Relaxed structures from a DFT study of InCl3 adsorbed on hydroxylated β-Ga2O3(010), with 5.8 terminal OH and 5.8 bridging OH per nm²

They can include metastable forms and reference structures, such as a clean host or a free molecule. Learned potentials proposed many of the starting structures, and made any amorphous part.

A slab (Cl3Ga48H32InO88), relaxed in r2SCAN+rVV10 with the first 64 atoms held:
172
Lattice="11.595 0 0 -2.9132 11.8541 0 0 0 33" pbc="T T F"
H 0.086 2.013 5
H 5.877 2.017 5.003
H 3.481 5.823 5.08
H 9.279 5.826 5.08
H 0.776 6.104 5.14
H 6.575 6.106 5.142
H 3.143 9.469 5.338
H 8.938 9.467 5.337
O 2.661 6.245 5.365
O 8.458 6.245 5.366
O -0.102 5.953 5.536
O 5.697 5.956 5.538
O 2.764 10.25 5.752
O 8.56 10.249 5.751
O -0.211 1.915 5.909
O 5.583 1.913 5.912
H -0.789 7.461 6.334
H 5.008 7.463 6.335
H 4.661 0.448 6.402
H 10.461 0.448 6.402
H -1.98 11.414 6.382
H 3.818 11.414 6.382
H 4.384 3.201 6.571
H 10.173 3.206 6.567
Ga 0.117 4.928 7.009
Ga 5.914 4.929 7.009
Ga 2.827 6.977 6.999
Ga 8.624 6.977 7
O 1.466 0.061 7.066
O 7.263 0.061 7.067
O -1.32 7.886 7.054
O 4.476 7.888 7.054
O 1.3 11.826 7.138
O 7.098 11.827 7.137
O 1.547 3.789 7.156
O 7.344 3.789 7.156
O 4.306 3.982 7.152
O 10.102 3.982 7.155
O 1.374 8.075 7.207
O 7.172 8.075 7.207
Ga 1.709 9.922 7.244
Ga 7.506 9.922 7.244
Ga 1.116 1.959 7.26
Ga 6.912 1.959 7.261
Ga 2.921 4.041 8.534
Ga 8.717 4.042 8.535
Ga 4.236 1.048 8.644
Ga 10.034 1.049 8.644
O 2.686 2.036 8.598
O 8.483 2.036 8.598
O 0.06 5.902 8.586
O 5.857 5.903 8.587
O 2.857 5.961 8.554
O 8.654 5.961 8.554
Ga -0.029 7.827 8.558
Ga 5.768 7.827 8.558
O 0.17 9.835 8.603
O 5.967 9.835 8.604
Ga -1.381 10.825 8.586
Ga 4.416 10.825 8.587
O 2.834 9.941 8.747
O 8.632 9.941 8.747
O 0.025 1.931 8.768
O 5.823 1.93 8.769
O -1.284 7.886 10.038
O 1.538 3.85 10.131
O 7.338 3.852 10.131
O 4.146 3.984 10.056
O 9.943 3.978 10.057
Ga -0.042 4.84 10.072
Ga 5.763 4.841 10.073
Ga 2.903 7.006 10.064
Ga 8.701 7.014 10.058
O 4.515 7.874 10.059
O 1.335 8.015 10.133
O 7.128 8.01 10.142
O 10.068 0.044 10.185
O 4.28 0.05 10.19
Ga 1.326 1.87 10.221
Ga 7.125 1.874 10.217
Ga 1.552 9.995 10.214
Ga 7.344 9.988 10.212
O -1.4 11.816 10.155
O 4.39 11.816 10.156
O 8.567 2.059 11.645
Ga 2.962 4.049 11.561
Ga 8.778 4.049 11.583
O 0.045 5.898 11.575
O 5.842 5.882 11.593
O 2.818 5.97 11.582
O 8.613 5.969 11.571
Ga -0.103 7.82 11.558
Ga 5.681 7.805 11.595
O 0.1 9.814 11.642
O 5.889 9.789 11.646
Ga 4.347 1.072 11.729
Ga 10.144 1.066 11.726
O 0.164 1.923 11.738
O 5.956 1.948 11.739
O 2.771 2.066 11.659
O 2.716 9.921 11.747
O 8.509 9.937 11.738
Ga -1.476 10.813 11.71
Ga 4.324 10.802 11.704
O 4.24 4.02 13.043
O 10.038 4.031 13.048
O -1.396 7.875 12.996
Ga 5.845 4.83 13.091
Ga 0.042 4.891 13.102
Ga 2.813 6.996 13.105
Ga 8.628 6.992 13.084
O 4.452 7.783 13.104
O 1.251 7.965 13.143
O 10.066 0.028 13.238
Ga 7.222 1.886 13.229
O 1.593 3.891 13.167
O 7.426 3.907 13.165
O 7.067 7.965 13.17
Ga 1.439 9.969 13.229
Ga 7.248 9.973 13.227
O 4.351 11.824 13.24
O 4.281 0.049 13.258
Ga 1.393 1.886 13.262
O -1.426 11.826 13.26
Ga 3.11 4.001 14.522
Ga -0.313 7.862 14.53
O 5.825 2.047 14.618
O 8.591 2.117 14.588
O 2.788 2.162 14.636
Ga 8.948 3.966 14.605
O 2.77 5.877 14.587
O 8.588 5.92 14.639
O 0.083 5.976 14.603
Ga 5.604 7.894 14.618
O 0.045 9.699 14.592
O 5.811 9.735 14.567
O 0.02 1.954 14.65
O 6.011 5.899 14.659
O 2.737 9.879 14.736
O 8.545 9.91 14.727
Ga 10.015 0.995 14.822
Ga 4.242 1.055 14.819
H 7.012 5.902 14.799
Ga -1.4 10.813 14.82
Ga 4.364 10.829 14.805
H -0.082 2.756 15.203
H -0.38 5.48 15.325
H 3.195 6.377 15.328
H 9.116 6.46 15.337
H 6.236 2.347 15.447
H 2.2 10.268 15.463
H 8.01 10.283 15.469
O 10.38 4.055 15.832
O 4.302 7.354 15.988
O -1.436 7.485 15.958
O 4.074 4.204 16.157
O 4.473 0.049 16.297
O 7.326 11.817 16.281
H -1.915 8.209 16.372
O -1.201 11.575 16.431
O 4.517 11.613 16.41
H 4.088 8.032 16.641
H 0.888 0.111 16.748
H 0.685 11.748 16.699
H 6.467 11.675 16.713
H 6.571 0.019 16.767
Cl 7.304 3.949 16.8
H 10.092 4.074 16.75
Cl 7.063 7.701 16.77
H 3.798 3.62 16.872
In 5.513 5.685 16.927
Cl 4.621 5.67 19.091

A slab (Cl3Ga48H32InO88), relaxed in r2SCAN+rVV10 with the first 64 atoms held:
172
Lattice="11.595 0 0 -2.9132 11.8541 0 0 0 33" pbc="T T F"
H 0.086 2.013 5
H 5.877 2.017 5.003
H 3.481 5.823 5.08
H 9.279 5.826 5.08
H 0.776 6.104 5.14
H 6.575 6.106 5.142
H 3.143 9.469 5.338
H 8.938 9.467 5.337
O 2.661 6.245 5.365
O 8.458 6.245 5.366
O -0.102 5.953 5.536
O 5.697 5.956 5.538
O 2.764 10.25 5.752
O 8.56 10.249 5.751
O -0.211 1.915 5.909
O 5.583 1.913 5.912
H -0.789 7.461 6.334
H 5.008 7.463 6.335
H 4.661 0.448 6.402
H 10.461 0.448 6.402
H -1.98 11.414 6.382
H 3.818 11.414 6.382
H 4.384 3.201 6.571
H 10.173 3.206 6.567
Ga 0.117 4.928 7.009
Ga 5.914 4.929 7.009
Ga 2.827 6.977 6.999
Ga 8.624 6.977 7
O 1.466 0.061 7.066
O 7.263 0.061 7.067
O -1.32 7.886 7.054
O 4.476 7.888 7.054
O 1.3 11.826 7.138
O 7.098 11.827 7.137
O 1.547 3.789 7.156
O 7.344 3.789 7.156
O 4.306 3.982 7.152
O 10.102 3.982 7.155
O 1.374 8.075 7.207
O 7.172 8.075 7.207
Ga 1.709 9.922 7.244
Ga 7.506 9.922 7.244
Ga 1.116 1.959 7.26
Ga 6.912 1.959 7.261
Ga 2.921 4.041 8.534
Ga 8.717 4.042 8.535
Ga 4.236 1.048 8.644
Ga 10.034 1.049 8.644
O 2.686 2.036 8.598
O 8.483 2.036 8.598
O 0.06 5.902 8.586
O 5.857 5.903 8.587
O 2.857 5.961 8.554
O 8.654 5.961 8.554
Ga -0.029 7.827 8.558
Ga 5.768 7.827 8.558
O 0.17 9.835 8.603
O 5.967 9.835 8.604
Ga -1.381 10.825 8.586
Ga 4.416 10.825 8.587
O 2.834 9.941 8.747
O 8.632 9.941 8.747
O 0.025 1.931 8.768
O 5.823 1.93 8.769
O -1.281 7.881 10.043
O 1.537 3.852 10.129
O 7.339 3.853 10.131
O 4.144 3.987 10.059
O 9.941 3.981 10.063
Ga -0.043 4.838 10.07
Ga 5.762 4.84 10.072
Ga 2.907 7.004 10.069
Ga 8.702 7.013 10.059
O 4.516 7.875 10.06
O 1.336 8.012 10.137
O 7.13 8.01 10.139
O 4.281 0.047 10.189
O 10.067 0.043 10.184
Ga 1.327 1.87 10.22
Ga 7.125 1.877 10.218
Ga 1.555 9.992 10.214
Ga 7.345 9.988 10.211
O -1.396 11.815 10.156
O 4.388 11.817 10.156
O 8.566 2.063 11.646
Ga 2.955 4.057 11.563
Ga 8.774 4.053 11.591
O 0.047 5.891 11.581
O 5.848 5.885 11.587
O 2.818 5.978 11.591
O 8.614 5.973 11.574
Ga -0.096 7.812 11.56
Ga 5.686 7.806 11.595
O 0.105 9.802 11.648
O 5.891 9.79 11.642
Ga 4.348 1.075 11.725
Ga 10.141 1.067 11.724
O 0.16 1.924 11.731
O 5.954 1.955 11.738
O 2.774 2.07 11.654
O 2.719 9.915 11.746
O 8.516 9.93 11.734
Ga -1.471 10.807 11.708
Ga 4.326 10.802 11.703
O 4.233 4.06 13.048
O -1.379 7.847 13.007
O 10.019 4.043 13.071
Ga 5.851 4.847 13.091
Ga 0.031 4.867 13.093
Ga 2.835 6.987 13.136
Ga 8.624 6.998 13.087
O 4.459 7.775 13.105
O 4.283 0.047 13.249
O 10.076 0.03 13.235
Ga 7.222 1.888 13.229
O 1.578 3.865 13.155
O 7.42 3.91 13.169
O 1.261 7.951 13.177
O 7.068 7.972 13.164
Ga 1.448 9.97 13.231
Ga 7.254 9.976 13.223
O 4.353 11.828 13.235
Ga 1.389 1.88 13.254
O -1.426 11.824 13.254
Ga 3.127 3.973 14.526
Ga -0.304 7.882 14.535
O 0.019 1.954 14.647
O 5.822 2.042 14.612
O 2.792 2.144 14.624
O 8.594 2.113 14.586
Ga 8.915 3.969 14.638
O 2.712 5.846 14.609
O 0.142 5.943 14.642
O 8.593 5.931 14.638
Ga 5.593 7.917 14.626
O 0.048 9.716 14.588
O 5.827 9.755 14.556
O 5.996 5.92 14.652
O 2.745 9.895 14.722
O 8.561 9.896 14.714
Ga 4.247 1.038 14.817
Ga 10.016 0.991 14.823
H 6.988 5.915 14.821
Ga -1.401 10.824 14.822
Ga 4.373 10.838 14.805
H 1.788 5.942 14.935
H -0.07 2.751 15.206
H -0.388 5.44 15.332
H 9.106 6.455 15.345
H 6.216 2.389 15.432
H 2.214 10.246 15.468
H 8.023 10.233 15.469
O 10.381 4.088 15.835
O -1.373 7.471 15.979
O 4.351 7.488 16.02
O 4.076 4.182 16.15
O 4.475 0.056 16.308
O 7.34 11.822 16.284
H -1.828 8.19 16.427
O -1.207 11.582 16.433
O 4.53 11.602 16.417
Cl 7.273 3.977 16.724
H 4.339 8.182 16.692
H 6.484 11.677 16.72
H 0.687 11.756 16.71
H 6.589 0.025 16.774
H 0.874 0.098 16.756
H 3.899 3.534 16.842
H 10.107 4.123 16.757
Cl 7.13 7.667 16.795
In 5.413 5.757 16.892
Cl 4.655 5.611 19.099

A slab (Ga48H32O88), relaxed in r2SCAN+rVV10 with the first 64 atoms held:
168
Lattice="11.595 0 0 -2.9132 11.8541 0 0 0 29" pbc="T T F"
H 0.086 2.013 5
H 5.877 2.017 5.003
H 3.481 5.823 5.08
H 9.279 5.826 5.08
H 0.776 6.104 5.14
H 6.575 6.106 5.142
H 3.143 9.469 5.338
H 8.938 9.467 5.337
O 2.661 6.245 5.365
O 8.458 6.245 5.366
O -0.102 5.953 5.536
O 5.697 5.956 5.538
O 2.764 10.25 5.752
O 8.56 10.249 5.751
O -0.211 1.915 5.909
O 5.583 1.913 5.912
H -0.789 7.461 6.334
H 5.008 7.463 6.335
H 4.661 0.448 6.402
H 10.461 0.448 6.402
H -1.98 11.414 6.382
H 3.818 11.414 6.382
H 4.384 3.201 6.571
H 10.173 3.206 6.567
Ga 0.117 4.928 7.009
Ga 5.914 4.929 7.009
Ga 2.827 6.977 6.999
Ga 8.624 6.977 7
O 1.466 0.061 7.066
O 7.263 0.061 7.067
O -1.32 7.886 7.054
O 4.476 7.888 7.054
O 1.3 11.826 7.138
O 7.098 11.827 7.137
O 1.547 3.789 7.156
O 7.344 3.789 7.156
O 4.306 3.982 7.152
O 10.102 3.982 7.155
O 1.374 8.075 7.207
O 7.172 8.075 7.207
Ga 1.709 9.922 7.244
Ga 7.506 9.922 7.244
Ga 1.116 1.959 7.26
Ga 6.912 1.959 7.261
Ga 2.921 4.041 8.534
Ga 8.717 4.042 8.535
Ga 4.236 1.048 8.644
Ga 10.034 1.049 8.644
O 2.686 2.036 8.598
O 8.483 2.036 8.598
O 0.06 5.902 8.586
O 5.857 5.903 8.587
O 2.857 5.961 8.554
O 8.654 5.961 8.554
Ga -0.029 7.827 8.558
Ga 5.768 7.827 8.558
O 0.17 9.835 8.603
O 5.967 9.835 8.604
Ga -1.381 10.825 8.586
Ga 4.416 10.825 8.587
O 2.834 9.941 8.747
O 8.632 9.941 8.747
O 0.025 1.931 8.768
O 5.823 1.93 8.769
O -1.29 7.883 10.04
O 4.51 7.871 10.044
O 1.545 3.85 10.139
O 7.336 3.854 10.131
O 4.146 3.985 10.068
O 9.945 3.983 10.051
Ga -0.032 4.834 10.068
Ga 5.757 4.848 10.083
Ga 2.902 6.993 10.078
Ga 8.699 7.009 10.065
O 1.333 8.007 10.134
O 7.128 8.009 10.138
O 4.279 0.044 10.184
O 10.07 0.051 10.188
Ga 1.333 1.877 10.219
Ga 7.122 1.876 10.216
Ga 1.55 9.986 10.208
Ga 7.343 9.993 10.212
O -1.4 11.817 10.153
O 4.391 11.821 10.152
O 2.777 2.062 11.646
Ga 2.995 4.043 11.605
Ga 8.77 4.058 11.558
O 0.047 5.897 11.57
O 5.829 5.885 11.603
O 2.817 5.96 11.602
O 8.604 5.971 11.586
Ga -0.116 7.812 11.561
Ga 5.683 7.81 11.569
O 0.093 9.796 11.64
O 5.894 9.801 11.635
Ga 4.347 1.061 11.724
Ga 10.15 1.072 11.727
O 0.173 1.927 11.743
O 5.952 1.95 11.74
O 8.57 2.071 11.656
O 2.713 9.922 11.734
O 8.506 9.937 11.739
Ga -1.478 10.803 11.7
Ga 4.322 10.799 11.693
O 10.072 4.036 13.006
O -1.409 7.836 13.016
O 4.401 7.864 13.014
O 4.252 4 13.103
Ga 0.083 4.894 13.093
Ga 5.833 4.873 13.14
Ga 2.814 6.98 13.135
Ga 8.593 6.978 13.117
O 1.242 7.947 13.148
O 4.294 0.019 13.236
O 10.071 0.043 13.248
Ga 1.423 1.874 13.248
Ga 7.207 1.903 13.224
O 1.621 3.901 13.2
O 7.426 3.924 13.176
O 7.055 7.979 13.164
Ga 1.443 9.95 13.217
Ga 7.245 9.973 13.229
O -1.438 11.806 13.25
O 4.373 11.833 13.223
Ga 8.994 3.985 14.511
Ga -0.297 7.848 14.528
Ga 5.475 7.882 14.544
O 0.028 1.958 14.646
O 2.806 2.091 14.556
O 8.571 2.155 14.623
Ga 3.107 3.998 14.625
O 2.916 5.941 14.643
O 0.109 5.958 14.616
O 5.939 5.971 14.642
O 0.047 9.688 14.589
O 5.836 9.733 14.58
O 5.874 2 14.693
O 8.578 5.912 14.701
O 2.747 9.882 14.728
O 8.538 9.908 14.748
Ga 4.255 1.03 14.794
Ga 10.009 1.029 14.816
Ga -1.396 10.805 14.808
Ga 4.38 10.823 14.775
H 6.853 5.899 14.982
H 0.006 2.723 15.247
H -0.337 5.472 15.349
H 3.404 6.396 15.381
H 9.157 6.437 15.359
H 2.2 10.293 15.438
H 6.418 1.775 15.468
H 8.002 10.32 15.467
O 10.291 4.061 15.867
O -1.42 7.503 15.978
O 4.473 7.601 16.053
O 4.461 0 16.272
O 4.418 11.774 16.315
O 7.284 11.852 16.285
O 3.558 4.061 16.371
H -1.821 8.277 16.383
H 4.061 8.39 16.414
O -1.209 11.527 16.443
H 0.904 0.121 16.74
H 0.666 11.705 16.663
H 6.417 11.72 16.701
H 3.545 11.76 16.735
H 3.402 3.216 16.802
H 9.989 4.071 16.779
